Relaxed structures: P63/mmc PtSb(10-10) on P6/mmm YSi2(10-11)

2 cells of PtSb(10-10) on 2 of YSi2(10-11), with [1-210] along [1-210]; the film is strained by −2.2% and −3.8% in the plane and +3.3% along its normal. The learned potential PET-MAD placed the film on the substrate, for up to three pairs of terminations. DFT then relaxed up to 6 Å on each side of the interface, with the rest of the substrate held and the rest of the film rigid, and the same atoms of each slab alone.

The interface (16 Pt, 16 Sb, 20 Si and 10 Y atoms), relaxed in r2SCAN+rVV10:
62
Lattice="4.0667 0 0 0 10.622 0 0 0 40.32" pbc="T T F"
Si 2.034 3.542 6.689
Si 0 8.853 6.689
Y 4.061 1.392 7.4
Y 2.027 6.703 7.4
Si 0.002 4.451 7.508
Si 2.035 9.762 7.508
Si 2.034 0.495 9.463
Si 0.001 5.806 9.463
Y 2.036 3.59 9.875
Y 0.003 8.901 9.875
Si 0.003 1.317 10.312
Si 2.037 6.628 10.312
Si 0 2.906 12.048
Si 2.033 8.217 12.048
Y 2.033 0.64 12.488
Y 0 5.951 12.488
Si 2.033 3.685 12.927
Si 0 8.996 12.927
Si 4.066 10.606 14.619
Si 2.033 5.263 14.68
Y 0 3.001 15.04
Y 2.033 8.295 15.059
Si 2.033 0.695 15.504
Si 0 6.077 15.753
Si 2.032 2.286 17.218
Si 4.065 7.704 17.464
Y 4.066 10.61 17.553
Y 2.032 5.307 17.804
Si 4.066 3.038 18.247
Si 2.031 8.379 18.721
Pt 2.029 10.224 20.121
Sb 4.065 6.039 20.215
Sb 4.063 1.331 20.263
Pt 2.032 7.637 21.182
Pt 2.031 4.91 21.492
Pt 2.03 2.201 21.681
Sb 4.064 9.154 22.119
Sb 4.064 3.611 22.738
Sb 2.03 6.48 23.791
Sb 2.031 0.917 23.927
Pt 4.064 10.115 24.763
Pt 4.064 4.897 25.051
Pt 4.064 2.196 25.243
Pt 4.064 7.548 25.24
Sb 2.03 3.584 26.391
Sb 2.03 8.896 26.391
Sb 4.063 0.929 27.555
Sb 4.063 6.24 27.555
Pt 2.031 2.254 28.826
Pt 2.029 4.914 28.822
Pt 2.031 7.565 28.826
Pt 2.029 10.225 28.822
Sb 4.063 3.582 30.072
Sb 4.063 8.893 30.072
Sb 2.028 0.924 31.282
Sb 2.028 6.235 31.282
Pt 4.058 2.253 32.441
Pt 4.061 4.906 32.444
Pt 4.058 7.565 32.441
Pt 4.061 10.217 32.444
Sb 2.03 3.58 33.721
Sb 2.03 8.89 33.721

The strained slab of P63/mmc PtSb(10-10) alone (16 Pt and 16 Sb atoms), relaxed in r2SCAN+rVV10:
32
Lattice="4.0667 0 0 0 10.622 0 0 0 26.88" pbc="T T F"
Sb 4.061 0.919 6.721
Sb 4.061 6.23 6.721
Pt 2.028 2.242 7.974
Pt 2.028 4.906 7.974
Pt 2.028 7.553 7.974
Pt 2.028 10.217 7.974
Sb 4.061 3.574 9.069
Sb 4.061 8.885 9.069
Sb 2.028 0.919 10.362
Sb 2.028 6.23 10.362
Pt 4.062 2.253 11.578
Pt 4.062 4.895 11.572
Pt 4.062 7.564 11.578
Pt 4.062 10.206 11.572
Sb 2.028 3.575 12.857
Sb 2.028 8.886 12.857
Sb 4.061 0.919 14.021
Sb 4.061 6.23 14.021
Pt 2.029 2.244 15.291
Pt 2.027 4.905 15.287
Pt 2.029 7.555 15.291
Pt 2.027 10.216 15.287
Sb 4.061 3.573 16.538
Sb 4.061 8.884 16.538
Sb 2.026 0.915 17.748
Sb 2.026 6.226 17.748
Pt 4.056 2.244 18.907
Pt 4.059 4.896 18.909
Pt 4.056 7.555 18.907
Pt 4.059 10.207 18.909
Sb 2.028 3.57 20.186
Sb 2.028 8.881 20.186
